Relaxed point defects in Mg3BN3 (P63/mmc)

Each is one defect in a periodic cell, named by the atoms that it adds and removes. Nearby atoms may have rearranged, and its site needn't be the most stable one. Unless it was free, the lattice is the bulk crystal's, which may come from another functional.

One interstitial Ag atom (AgB18Mg54N54, charge +1), relaxed in r2SCAN:
127
Lattice="10.6048 0 0 5.3024 9.184 0 0 0 16.0057" pbc="T T T"
B 7.063 6.101 0
B 10.596 6.126 0.008
B 7.063 0.009 0.068
B 14.137 6.127 0.055
N 15.886 9.179 1.248
N 5.317 3.077 1.283
N 8.798 3.083 1.337
N 12.363 3.087 1.29
N 7.061 6.088 1.342
N 8.846 9.176 1.279
N 7.06 0.009 1.413
N 10.593 6.124 1.352
N 14.137 6.124 1.399
Mg 3.602 2.086 1.91
Mg 7.044 2.072 1.949
Mg 10.532 2.076 1.9
Mg 5.303 5.076 1.948
Mg 8.837 5.108 1.948
Mg 7.059 8.097 1.898
Mg 12.35 5.096 1.957
Mg 10.572 8.16 1.958
Mg 14.168 8.185 1.954
Ag 1.758 1.018 3.391
Mg 7.063 0.016 3.873
Mg 3.539 6.123 3.889
N 7.061 2.042 4
N 3.585 2.082 4.024
N 10.54 2.091 4.019
Mg 8.786 3.087 3.986
N 5.292 5.104 3.999
N 8.831 5.107 4.001
N 12.367 5.201 4.018
Mg 7.059 6.075 3.975
Mg 10.586 6.119 3.975
N 7.073 8.091 4.019
N 10.679 8.123 4.018
N 14.059 8.127 4.015
Mg 5.332 3.086 4.074
Mg 12.362 3.277 4.236
Mg 9.012 9.08 4.253
Mg 15.722 9.084 4.275
Mg 7.08 2.005 6.047
Mg 5.273 5.138 6.048
Mg 8.831 5.108 6.048
Mg 3.56 2.067 6.068
Mg 10.549 2.082 6.065
Mg 12.381 5.225 6.073
Mg 7.068 8.098 6.065
Mg 10.714 8.12 6.074
Mg 14.015 8.104 6.069
N 8.86 9.166 6.547
N 15.869 9.168 6.527
N 5.309 3.071 6.622
N 12.362 3.102 6.558
N 8.814 3.07 6.673
N 7.059 6.107 6.68
N 10.594 6.123 6.689
N 14.135 6.13 6.746
N 7.065 0.004 6.757
B 12.365 3.089 7.908
B 8.85 9.176 7.896
B 15.883 9.177 7.875
B 5.306 3.07 7.966
B 8.823 3.07 8.016
B 7.062 6.117 8.023
B 10.594 6.124 8.031
B 7.066 0.008 8.098
B 14.138 6.129 8.087
N 3.529 0.008 9.231
N 10.603 0.008 9.209
N 12.369 3.067 9.243
N 5.297 3.066 9.302
N 7.065 0.008 9.433
N 8.836 3.068 9.352
N 7.066 6.132 9.36
N 10.599 6.128 9.366
N 14.137 6.13 9.422
Mg 1.755 1.019 9.939
Mg 5.257 1.041 9.965
Mg 8.881 1.021 9.967
Mg 3.528 4.051 9.965
Mg 7.049 4.076 9.967
Mg 10.617 4.077 9.964
Mg 12.351 7.136 9.989
Mg 5.312 7.193 9.966
Mg 8.834 7.174 9.964
Mg 7.068 0.005 11.902
Mg 14.139 6.128 11.918
N 1.762 1.025 11.976
N 5.295 1.022 11.994
N 8.835 1.025 11.997
Mg 8.834 3.067 11.976
N 3.527 4.084 11.994
N 7.063 4.085 11.994
N 10.602 4.084 11.995
Mg 7.066 6.128 11.964
Mg 10.599 6.128 11.994
N 12.367 7.145 12.015
N 5.299 7.152 11.995
N 8.831 7.151 11.995
Mg 3.53 0.006 12.074
Mg 10.601 0.007 12.115
Mg 5.296 3.064 12.052
Mg 12.368 3.066 12.055
Mg 1.771 1.036 14.022
Mg 5.332 1.007 14.028
Mg 8.79 1.031 14.03
Mg 3.526 4.122 14.028
Mg 7.079 4.098 14.019
Mg 10.586 4.095 14.03
Mg 5.285 7.11 14.028
Mg 8.83 7.127 14.03
Mg 12.381 7.161 14.045
N 3.532 0.006 14.603
N 10.6 0.006 14.572
N 5.304 3.071 14.61
N 12.367 3.07 14.615
N 7.066 0.008 14.736
N 8.826 3.072 14.663
N 7.064 6.122 14.67
N 10.6 6.128 14.676
N 14.138 6.13 14.723
B 3.539 -0.001 15.943
B 10.591 0 15.912
B 5.312 3.075 15.946
B 8.809 3.079 15.999
B 12.366 3.079 15.955

One interstitial Ag atom (AgB18Mg54N54, charge -1), relaxed in r2SCAN:
127
Lattice="10.6048 0 0 5.3024 9.184 0 0 0 16.0057" pbc="T T T"
B 7.069 0.006 0.04
B 3.539 6.118 0.038
B 10.601 6.119 0.033
Ag 1.781 1.033 0.749
N 5.39 3.112 1.286
N 8.755 3.112 1.29
N 12.379 3.27 1.341
N 7.072 6.029 1.292
N 9.023 9.088 1.342
N 15.726 9.083 1.34
N 7.069 0.014 1.381
N 3.547 6.114 1.379
N 10.596 6.117 1.373
Mg 7.061 7.959 1.948
Mg 3.73 2.149 1.958
Mg 7.071 2.061 1.993
Mg 10.418 2.134 1.95
Mg 5.32 5.094 1.992
Mg 8.825 5.096 1.992
Mg 12.373 5.189 1.978
Mg 10.68 8.12 1.977
Mg 14.068 8.122 1.974
Mg 12.373 3.075 3.847
Mg 8.85 9.176 3.85
Mg 15.893 9.176 3.849
Mg 7.07 0.002 4.007
N 3.551 2.05 3.968
N 7.073 2.043 4.037
N 10.595 2.049 3.965
N 5.305 5.105 4.037
N 8.84 5.104 4.036
N 12.374 5.117 4.019
Mg 3.537 6.122 4.012
Mg 10.605 6.123 4.02
N 7.071 8.151 3.964
N 10.618 8.158 4.02
N 14.128 8.157 4.018
Mg 5.319 3.072 4.131
Mg 8.825 3.071 4.124
Mg 7.072 6.107 4.118
Mg 3.488 2.014 6.005
Mg 10.652 2.014 6.003
Mg 12.375 5.079 6.044
Mg 7.071 8.217 6.003
Mg 10.588 8.177 6.045
Mg 14.157 8.174 6.044
Mg 7.074 2.007 6.071
Mg 5.276 5.123 6.071
Mg 8.864 5.119 6.071
N 5.285 3.051 6.613
N 8.856 3.051 6.618
N 7.07 6.144 6.619
N 0.012 0.006 6.669
N 3.522 0.007 6.672
N 1.768 3.045 6.673
N 10.611 6.125 6.69
N 14.134 6.125 6.695
N 12.372 9.178 6.695
B 0.021 0.011 8.009
B 3.513 0.012 8.012
B 1.768 3.036 8.013
B 5.285 3.051 7.957
B 8.856 3.05 7.962
B 7.07 6.145 7.963
B 10.608 6.124 8.031
B 14.137 6.124 8.036
B 12.373 9.181 8.036
N 0.017 0.009 9.346
N 3.518 0.01 9.349
N 1.768 3.042 9.349
N 5.296 3.057 9.295
N 8.844 3.057 9.299
N 7.07 6.132 9.3
N 7.071 0.002 9.375
N 3.537 6.122 9.375
N 10.603 6.121 9.371
Mg 5.27 1.025 9.989
Mg 8.87 1.023 9.991
Mg 3.524 4.051 9.989
Mg 7.068 4.081 9.957
Mg 10.616 4.052 9.988
Mg 12.371 7.142 9.976
Mg 5.32 7.169 9.991
Mg 8.818 7.168 9.989
Mg 1.765 1.019 10.059
N 5.31 1.027 12.012
N 8.823 1.024 12.013
N 3.54 4.085 12.012
N 7.07 4.078 11.986
N 10.595 4.087 12.011
Mg 3.538 6.122 11.974
Mg 10.602 6.124 11.975
N 5.303 7.133 12.013
N 8.832 7.131 12.012
N 12.372 7.139 12.009
Mg 12.369 9.182 11.97
N 1.766 1.016 12.095
Mg 5.3 3.062 12.056
Mg 8.84 3.059 12.056
Mg 7.067 6.121 12.052
Mg 12.371 3.066 12.167
Mg 8.846 9.179 12.169
Mg 15.897 9.181 12.175
Mg 7.07 4.082 14.016
Mg 5.352 1.002 14.056
Mg 8.787 1.002 14.06
Mg 3.547 4.133 14.055
Mg 10.59 4.13 14.054
Mg 5.262 7.107 14.059
Mg 8.873 7.106 14.055
Mg 12.372 7.143 14.056
Mg 1.762 1.015 14.16
N 5.321 3.071 14.617
N 8.818 3.072 14.621
N 12.372 3.252 14.609
N 7.07 6.101 14.623
N 9.001 9.088 14.611
N 15.745 9.09 14.61
N 10.607 6.123 14.703
N 14.133 6.123 14.707
N 12.371 9.178 14.709
B 0.019 0.01 15.963
B 5.347 3.087 15.954
B 8.794 3.087 15.958
B 12.37 3.083 15.963
B 7.071 6.073 15.96
B 8.845 9.175 15.964

One interstitial H atom (B18HMg54N54, charge +1), loosely relaxed in r2SCAN:
127
Lattice="10.6048 0 0 5.3024 9.184 0 0 0 16.0057" pbc="T T T"
B 12.35 3.049 0.036
B 5.29 3.061 0.01
B 3.528 6.113 0.012
B 8.826 3.082 0.056
B 5.315 9.164 0.053
N 3.564 0.003 1.339
N 7.091 0.012 1.33
N 7.072 6.124 1.324
N 10.622 6.147 1.338
N 12.325 3.034 1.383
N 5.28 3.059 1.353
N 8.823 3.088 1.404
N 14.127 6.105 1.355
N 5.318 9.158 1.401
Mg 10.571 2.02 1.885
Mg 8.853 5.179 1.945
Mg 7.143 8.14 1.945
Mg 3.523 2.033 1.966
Mg 7.036 2.032 1.953
Mg 5.307 5.105 1.963
Mg 12.358 5.096 1.966
Mg 14.116 8.14 1.953
Mg 10.638 8.183 1.962
Mg 8.716 3.226 3.927
Mg 5.384 8.997 3.933
Mg 3.575 0.002 4.012
Mg 7.082 0.008 4.031
N 3.5 2.039 4.009
N 10.475 1.966 4.004
N 7.088 2.052 4.001
Mg 5.284 3.057 4.009
Mg 12.359 3.054 4.022
N 5.299 5.101 4.006
N 12.353 5.074 4.009
N 8.854 5.182 4
Mg 7.062 6.118 4.028
Mg 14.127 6.109 4.008
Mg 10.626 6.157 4.015
N 7.147 8.139 4
N 10.637 8.183 4.007
N 14.157 8.174 4.001
H 9.581 1.45 4.06
Mg 5.301 5.102 6.049
Mg 3.532 2.032 6.052
Mg 10.565 2.018 6.127
Mg 7.073 2.062 6.051
Mg 8.857 5.135 6.055
Mg 12.364 5.104 6.052
Mg 7.109 8.164 6.055
Mg 10.63 8.179 6.054
Mg 14.157 8.155 6.051
N 7.099 0.018 6.645
N 12.333 3.038 6.619
N 7.075 6.125 6.648
N 3.556 0.002 6.664
N 5.292 3.059 6.652
N 8.837 3.082 6.668
N 10.617 6.14 6.662
N 14.133 6.114 6.653
N 5.32 9.172 6.665
B 3.55 0.001 8.007
B 7.089 0.012 7.988
B 5.298 3.061 7.996
B 8.833 3.079 8.013
B 12.355 3.051 7.967
B 7.073 6.124 7.991
B 10.613 6.135 8.005
B 14.136 6.119 7.997
B 5.316 9.171 8.01
N 3.541 0.001 9.345
N 7.077 0.005 9.326
N 1.77 3.063 9.304
N 5.303 3.063 9.334
N 3.536 6.123 9.335
N 7.072 6.125 9.329
N 10.609 6.128 9.343
N 5.309 9.182 9.347
N 8.839 3.069 9.351
Mg 1.78 1.025 9.969
Mg 5.312 1.019 9.971
Mg 8.835 1.018 9.97
Mg 3.534 4.081 9.965
Mg 7.06 4.093 9.971
Mg 10.615 4.092 9.969
Mg 5.307 7.13 9.97
Mg 8.836 7.142 9.974
Mg 12.375 7.153 9.971
Mg 0.003 0 11.982
Mg 3.541 0.002 12.008
Mg 7.077 0.004 12.028
N 1.768 1.021 12.01
N 5.308 1.023 12.006
N 8.845 1.025 12.01
Mg 5.301 3.063 12.007
Mg 8.839 3.066 11.979
Mg 12.37 3.059 12.012
N 3.528 4.078 12.007
N 7.07 4.08 12.008
N 10.606 4.082 12.01
Mg 3.536 6.121 12.005
Mg 7.072 6.124 12.03
Mg 10.609 6.128 12.01
N 5.301 7.143 12.008
N 8.838 7.144 12.006
N 12.377 7.145 12.006
Mg 5.305 1.025 14.04
Mg 8.855 1.031 14.05
Mg 3.533 4.082 14.049
Mg 7.073 4.073 14.045
Mg 5.295 7.149 14.045
Mg 8.843 7.147 14.039
Mg 12.379 7.144 14.04
Mg 1.765 1.016 14.051
Mg 10.599 4.082 14.051
N 3.541 0.003 14.665
N 7.079 0.006 14.656
N 1.768 3.062 14.704
N 5.302 3.063 14.677
N 8.838 3.067 14.725
N 3.536 6.122 14.679
N 7.071 6.124 14.65
N 10.609 6.127 14.663
N 5.307 9.183 14.722
B 3.555 0.004 16.003
B 7.084 0.009 15.993
B 7.07 6.123 15.988
B 10.618 6.139 16.001

One interstitial H atom (B18HMg54N54, charge -1), loosely relaxed in r2SCAN:
127
Lattice="10.6048 0 0 5.3024 9.184 0 0 0 16.0057" pbc="T T T"
H 2.034 0.757 0.033
B 5.309 3.068 0.004
B 8.838 3.064 0.012
B 3.537 6.119 0.005
B 7.068 6.122 0.008
B 10.618 6.107 0.008
B 12.391 9.181 0.011
N 5.309 3.07 1.344
N 12.369 3.092 1.338
N 3.538 6.118 1.344
N 7.065 6.122 1.348
N 10.616 6.104 1.348
N 8.886 9.167 1.316
N 15.862 9.172 1.335
N 7.09 0.002 1.35
N 8.839 3.064 1.351
Mg 3.531 2.004 1.929
Mg 10.619 2.031 1.944
Mg 7.096 8.206 1.926
Mg 10.582 8.18 1.904
Mg 7.069 2.038 1.952
Mg 5.3 5.105 1.961
Mg 8.841 5.111 1.951
Mg 12.381 5.103 1.961
Mg 14.141 8.155 1.961
Mg 3.54 -0.001 3.895
N 3.538 2.046 3.981
N 7.074 2.042 3.991
N 10.609 2.041 3.987
Mg 1.773 3.062 3.972
Mg 5.3 3.06 3.97
Mg 8.841 3.062 3.968
N 5.306 5.104 4
N 8.839 5.105 3.989
N 12.375 5.104 4.002
Mg 3.536 6.122 4.009
Mg 7.07 6.133 3.959
Mg 10.608 6.129 3.962
N 7.069 8.168 3.98
N 10.61 8.162 3.977
N 14.138 8.161 4.003
Mg 5.301 9.179 3.977
Mg 12.368 9.179 3.959
Mg 3.539 2.027 6.014
Mg 7.073 2.038 6.028
Mg 10.607 2.042 6.025
Mg 5.315 5.1 6.038
Mg 8.84 5.107 6.027
Mg 12.366 5.099 6.038
Mg 7.085 8.17 6.013
Mg 10.597 8.17 6.013
Mg 14.137 8.17 6.039
N 0.006 0.001 6.654
N 3.537 -0.001 6.654
N 7.065 0.001 6.673
N 1.77 3.053 6.659
N 5.305 3.055 6.663
N 8.84 3.062 6.671
N 3.537 6.12 6.67
N 7.075 6.127 6.668
N 10.602 6.126 6.67
B 0.009 0.002 7.995
B 3.533 0.003 7.993
B 7.062 0.001 8.014
B 1.772 3.052 8
B 5.302 3.054 8.004
B 8.838 3.065 8.012
B 3.539 6.121 8.011
B 7.077 6.132 8.009
B 10.601 6.13 8.011
N 0.006 0.002 9.335
N 3.529 0.007 9.331
N 1.772 3.056 9.34
N 5.301 3.057 9.344
N 7.075 6.133 9.349
N 7.064 0.001 9.354
N 8.837 3.066 9.353
N 3.54 6.122 9.352
N 10.604 6.131 9.351
Mg 1.779 1.011 10.01
Mg 5.275 1.01 10.001
Mg 8.844 1.012 9.977
Mg 3.533 4.069 9.986
Mg 7.058 4.091 9.982
Mg 10.618 4.083 9.978
Mg 12.37 7.144 9.981
Mg 5.311 7.155 9.987
Mg 8.837 7.175 10.002
Mg 7.064 0.002 12.024
N 1.754 1.024 12.044
N 5.305 1.022 12.032
N 8.829 1.024 12.011
Mg 8.838 3.063 11.999
N 3.534 4.078 12.021
N 7.069 4.084 12.019
N 10.602 4.085 12.013
Mg 3.539 6.12 12.018
Mg 7.079 6.129 12.049
Mg 10.599 6.127 12.031
N 5.303 7.143 12.022
N 8.838 7.143 12.032
N 12.375 7.14 12.018
Mg 10.603 0.007 12.079
Mg 1.763 3.055 12.071
Mg 5.305 3.054 12.054
Mg 3.528 0.008 12.181
Mg 1.786 1.001 14.123
Mg 5.299 0.984 14.094
Mg 8.82 1.026 14.051
Mg 3.534 4.084 14.059
Mg 7.077 4.084 14.055
Mg 10.597 4.087 14.051
Mg 5.295 7.14 14.06
Mg 12.373 7.144 14.057
Mg 8.868 7.172 14.093
N 8.901 9.159 14.622
N 5.312 3.068 14.67
N 8.836 3.065 14.679
N 12.363 3.114 14.658
N 3.537 6.119 14.672
N 7.07 6.121 14.674
N 10.622 6.107 14.675
N 12.394 9.177 14.678
N 15.84 9.165 14.652
B 10.586 0 15.995
B 3.174 0.187 15.968
B 12.367 3.081 16

One interstitial P atom (B18Mg54N54P, charge -3), relaxed in r2SCAN:
127
Lattice="10.6048 0 0 5.3024 9.184 0 0 0 16.0057" pbc="T T T"
B 5.336 3.08 0
B 8.812 3.076 0.005
B 7.072 6.09 0.01
B 14.138 6.125 0.029
B 12.374 9.18 0.014
P 1.758 1.02 0.539
N 7.074 0.003 1.349
N 5.358 3.087 1.337
N 8.801 3.082 1.344
N 12.411 3.467 1.283
N 7.077 6.069 1.348
N 10.6 6.115 1.33
N 9.198 9 1.291
N 15.556 8.963 1.262
N 3.544 6.117 1.364
Mg 10.595 2.028 1.846
Mg 3.546 2.054 1.838
Mg 7.051 8.158 1.842
Mg 7.073 2.003 1.952
Mg 5.279 5.113 1.951
Mg 8.878 5.117 1.953
Mg 12.368 5.261 1.969
Mg 10.745 8.077 1.966
Mg 14.007 8.086 1.972
Mg 12.378 3.099 3.705
Mg 8.875 9.165 3.693
Mg 15.876 9.16 3.733
N 3.539 2.041 3.905
N 10.612 2.037 3.906
Mg 5.297 3.053 3.927
Mg 8.852 3.053 3.926
Mg 7.075 6.133 3.912
N 7.075 8.165 3.905
Mg 7.071 0.004 4.048
N 7.076 2.046 3.999
N 5.315 5.098 3.998
N 8.836 5.097 3.999
N 12.376 5.136 4.024
Mg 3.546 6.116 4.031
N 10.637 8.144 4.022
N 14.114 8.146 4.027
Mg 10.602 6.117 4.07
Mg 3.496 2.012 5.932
Mg 10.653 2.018 5.935
Mg 7.081 8.207 5.934
Mg 7.076 2.062 6.031
Mg 5.327 5.093 6.029
Mg 8.814 5.086 6.031
Mg 12.385 5.051 6.035
Mg 10.563 8.193 6.033
Mg 14.181 8.178 6.038
N 0.027 0.009 6.654
N 3.513 0.013 6.668
N 7.071 0.013 6.667
N 1.773 3.03 6.664
N 5.288 3.048 6.651
N 8.861 3.046 6.657
N 3.553 6.109 6.678
N 7.074 6.142 6.662
N 10.593 6.112 6.653
B 0.022 0.012 7.991
B 3.513 0.014 8.005
B 7.069 0.008 8.008
B 1.769 3.036 8.001
B 5.284 3.05 7.993
B 8.858 3.049 7.998
B 3.542 6.117 8.02
B 7.071 6.146 8.004
B 10.597 6.119 7.994
N 3.526 0.007 9.342
N 7.066 0.001 9.348
N 10.608 0.007 9.328
N 1.765 3.056 9.337
N 5.292 3.059 9.333
N 8.842 3.06 9.338
N 7.068 6.135 9.344
N 10.602 6.126 9.334
N 14.134 6.127 9.36
Mg 1.76 1.021 10.046
Mg 5.272 1.013 10.014
Mg 8.864 1.009 10.012
Mg 3.51 4.059 10.013
Mg 7.065 4.081 9.989
Mg 10.626 4.069 10.013
Mg 12.36 7.144 9.997
Mg 5.305 7.181 10.012
Mg 8.836 7.174 10.014
N 1.764 1.022 12.046
N 5.307 1.028 12.036
N 8.822 1.026 12.033
N 3.543 4.087 12.035
N 7.069 4.084 12.023
N 10.59 4.089 12.035
Mg 3.54 6.118 12.046
N 5.297 7.131 12.033
N 8.833 7.132 12.035
N 12.37 7.144 12.032
Mg 7.065 0.01 12.062
Mg 5.298 3.061 12.085
Mg 8.84 3.058 12.077
Mg 7.066 6.131 12.07
Mg 10.596 6.121 12.085
Mg 0.002 0.004 12.246
Mg 3.528 0.004 12.234
Mg 12.37 3.059 12.236
Mg 1.766 1.023 14.117
Mg 5.301 0.994 14.104
Mg 8.83 0.997 14.1
Mg 3.51 4.104 14.102
Mg 7.069 4.087 14.059
Mg 10.625 4.091 14.101
Mg 12.379 7.144 14.08
Mg 5.272 7.15 14.101
Mg 8.85 7.162 14.102
N 12.373 3.174 14.577
N 8.931 9.133 14.585
N 15.808 9.129 14.558
N 5.32 3.077 14.666
N 8.815 3.076 14.672
N 7.067 6.104 14.677
N 10.604 6.126 14.663
N 14.135 6.126 14.696
N 12.37 9.183 14.681
B 0.136 0.074 15.97
B 3.402 0.086 15.997
B 1.78 2.906 15.989
B 10.606 6.123 16.002

One interstitial P atom (B18Mg54N54P, charge -1), loosely relaxed in r2SCAN:
127
Lattice="10.6048 0 0 5.3024 9.184 0 0 0 16.0057" pbc="T T T"
B 3.524 6.072 0.013
B 8.949 9.131 0.016
B 5.294 3.047 0.133
B 10.619 6.106 0.141
N 5.272 8.321 0.868
P 0.814 0.864 0.979
N 12.464 3.329 1.217
N 7.145 6.055 1.239
N 7.195 0.044 1.284
N 8.749 3.24 1.31
N 3.549 6.088 1.348
N 9.105 9.108 1.346
N 5.303 3.062 1.47
N 10.656 6.126 1.482
Mg 3.389 2.002 1.914
Mg 5.356 5.182 1.946
Mg 7.2 8.046 1.882
Mg 14.165 8.113 1.914
Mg 7.154 2.058 1.981
Mg 8.791 5.174 2.011
Mg 12.477 5.172 2.016
Mg 10.796 8.199 1.975
Mg 10.561 2.717 2.12
Mg 0.119 0.201 3.806
Mg 5.287 3.077 3.778
Mg 3.615 0.002 3.877
Mg 10.646 6.162 3.894
N 7.12 8.205 3.942
N 3.536 2.048 3.978
N 7.071 2.086 4.026
N 5.335 5.122 3.998
N 8.865 5.182 4.045
N 12.435 5.188 4.047
Mg 3.609 6.199 4.024
N 10.706 8.196 4.015
N 14.267 8.263 3.951
Mg 7.161 0.05 4.083
N 10.609 2.248 4.079
Mg 7.075 6.172 4.137
Mg 1.841 3.149 4.208
Mg 8.783 3.152 4.21
Mg 3.629 2.032 6.015
Mg 5.308 5.064 6.031
Mg 10.643 8.177 6.038
Mg 7.105 8.28 5.981
Mg 14.285 8.253 5.997
Mg 7.003 2.098 6.056
Mg 10.62 2.1 6.078
Mg 8.914 5.216 6.073
Mg 12.4 5.233 6.069
N 7.144 0.038 6.595
N 1.836 3.13 6.581
N 8.816 3.137 6.629
N 3.603 6.208 6.648
N 7.079 6.193 6.563
N 3.589 0.023 6.669
N 0.079 0.095 6.684
N 5.301 3.085 6.787
N 10.648 6.182 6.791
B 7.095 0 7.935
B 1.795 3.07 7.92
B 7.069 6.152 7.903
B 0.036 0.028 8.021
B 8.816 3.087 7.971
B 3.554 6.15 7.988
B 8.842 9.182 8.007
B 5.287 3.053 8.126
B 10.612 6.141 8.13
N 7.062 6.097 9.24
N 1.74 3.015 9.255
N 8.824 3.035 9.308
N 14.107 6.085 9.325
N 8.801 9.158 9.344
N 12.344 9.153 9.272
N 5.285 9.149 9.352
N 5.278 3.024 9.463
N 10.581 6.097 9.466
Mg 5.28 0.928 9.995
Mg 1.735 1.006 10.029
Mg 8.811 0.976 9.969
Mg 3.445 4.039 9.978
Mg 10.614 3.991 9.981
Mg 7.083 4.098 9.968
Mg 5.31 7.105 9.959
Mg 8.755 7.144 9.993
Mg 12.385 7.16 9.973
Mg 5.28 3.022 11.861
Mg 10.581 6.09 11.863
N 5.272 0.983 12.027
N 8.78 0.997 11.973
Mg 8.815 3.025 12.015
N 3.51 4.033 12.005
N 7.048 4.038 11.999
N 10.578 4.051 12.01
Mg 3.503 6.067 11.97
N 5.279 7.038 11.956
N 8.818 7.11 12.024
N 12.348 7.105 12.009
N 1.737 0.985 12.054
Mg 7.059 6.076 12.121
Mg 5.262 9.114 12.144
Mg 12.34 9.148 12.102
Mg 8.794 9.161 12.116
Mg 1.741 3.013 12.2
Mg 8.802 1.011 14.009
Mg 3.571 4.043 14.044
Mg 7.014 3.992 14.039
Mg 5.226 7.008 13.99
Mg 5.265 1.035 14.068
Mg 10.547 4.11 14.05
Mg 8.866 7.1 14.066
Mg 12.333 7.066 14.055
Mg 1.682 0.962 14.165
N 15.765 9.03 14.29
N 8.807 3.029 14.649
N 12.349 3.092 14.553
N 7.048 6.058 14.571
N 12.338 9.152 14.616
N 14.097 6.051 14.679
N 8.841 9.137 14.677
N 5.284 3.03 14.795
N 10.582 6.094 14.808
B 5.292 8.935 15.638
B 12.38 3.177 15.894
B 7.089 6.062 15.913
B 7.116 0.007 15.952
B 8.802 3.113 15.987

One interstitial P atom (B18Mg54N54P, charge +1), loosely relaxed in r2SCAN:
127
Lattice="10.6048 0 0 5.3024 9.184 0 0 0 16.0057" pbc="T T T"
B 3.549 0.025 0.156
B 8.854 3.074 0.15
B 14.102 6.11 0.154
N 5.349 3.142 1.239
N 12.373 3.07 1.207
N 15.781 9.122 1.176
N 7.011 0.006 1.32
N 10.577 6.092 1.26
N 7.063 6.228 1.334
N 3.563 0.022 1.497
N 8.872 3.068 1.492
N 14.078 6.094 1.496
Mg 10.703 1.913 1.882
Mg 8.81 5.184 1.947
Mg 10.648 8.064 1.936
Mg 6.944 8.288 1.9
Mg 7.004 2.029 1.954
Mg 3.57 2.189 1.961
Mg 12.247 5.011 1.95
Mg 5.351 5.133 1.955
Mg 14.045 8.201 1.977
Mg 3.715 0.123 3.706
Mg 8.853 3.047 3.757
Mg 14.061 6.053 3.776
P 1.406 1.049 3.91
Mg 6.937 0.033 4.042
N 10.376 1.66 3.951
N 7.15 2.041 4.006
N 3.903 2.133 4.003
N 8.804 5.099 3.993
N 12.309 5.066 4.012
N 5.311 5.235 4.014
N 13.824 8.001 4.048
N 10.544 8.112 4
N 6.895 8.388 3.997
Mg 10.569 6.1 4.109
Mg 7.079 6.203 4.097
Mg 5.53 3.212 4.157
Mg 2.254 3.226 4.316
Mg 15.481 8.832 4.404
Mg 10.648 2.004 6.012
Mg 7.208 2.051 6.05
Mg 8.808 5.029 6.037
Mg 10.482 8.178 6.045
Mg 3.733 1.95 6.055
Mg 5.232 5.233 6.063
Mg 12.347 5.164 6.083
Mg 13.815 7.984 6.128
Mg 7.105 8.34 6.09
N 1.87 3.089 6.523
N 7.08 6.236 6.54
N 15.731 9.073 6.534
N 5.436 3.155 6.596
N 10.555 6.126 6.593
N 6.931 0.022 6.662
N 3.531 0.024 6.814
N 8.946 3.04 6.751
N 14.06 6.074 6.839
B 1.826 3.081 7.869
B 5.373 3.123 7.937
B 10.573 6.133 7.937
B 7.078 6.193 7.887
B 15.789 9.122 7.877
B 6.98 0.025 8.004
B 8.896 3.058 8.096
B 3.531 0.019 8.157
B 14.093 6.097 8.18
N 10.574 0.001 9.206
N 12.372 3.064 9.205
N 7.067 6.145 9.224
N 7.044 0.016 9.337
N 5.302 3.083 9.272
N 10.597 6.138 9.271
N 8.84 3.075 9.432
N 3.522 0.016 9.489
N 14.124 6.127 9.511
Mg 8.835 0.971 9.97
Mg 1.668 1.065 9.961
Mg 5.332 1.096 9.997
Mg 3.527 4 9.983
Mg 7.016 4.135 9.962
Mg 10.675 4.12 9.961
Mg 8.831 7.085 9.982
Mg 5.351 7.19 9.972
Mg 12.29 7.179 9.999
Mg 3.518 0.016 11.817
Mg 8.836 3.076 11.814
Mg 14.127 6.127 11.815
N 1.744 1.023 11.989
N 5.283 1.037 12.019
N 8.816 1.037 11.996
N 3.526 4.087 12.006
N 7.075 4.102 12.003
N 10.6 4.09 11.991
N 5.293 7.144 12.001
N 8.822 7.156 12.014
N 12.361 7.152 12.021
Mg 7.05 0.012 12.059
Mg 5.304 3.082 12.139
Mg 12.366 3.064 12.142
Mg 7.062 6.138 12.094
Mg 10.593 6.132 12.131
Mg 10.58 0.006 12.161
Mg 1.818 0.987 14.024
Mg 5.242 0.998 14.047
Mg 8.79 1.107 14.028
Mg 7.136 4.082 14.046
Mg 10.535 4.052 14.025
Mg 3.527 4.165 14.033
Mg 5.233 7.089 14.035
Mg 12.423 7.139 14.048
Mg 8.82 7.226 14.05
N 10.579 0.003 14.51
N 12.365 3.064 14.536
N 7.055 0.019 14.646
N 5.305 3.085 14.566
N 10.594 6.129 14.587
N 7.062 6.143 14.656
N 3.523 0.019 14.824
N 8.834 3.076 14.818
N 14.126 6.131 14.823
B 15.825 9.148 15.844
B 5.329 3.117 15.904
B 12.373 3.074 15.875
B 10.587 6.108 15.923
B 7.035 0.015 15.983
B 7.063 6.185 15.995
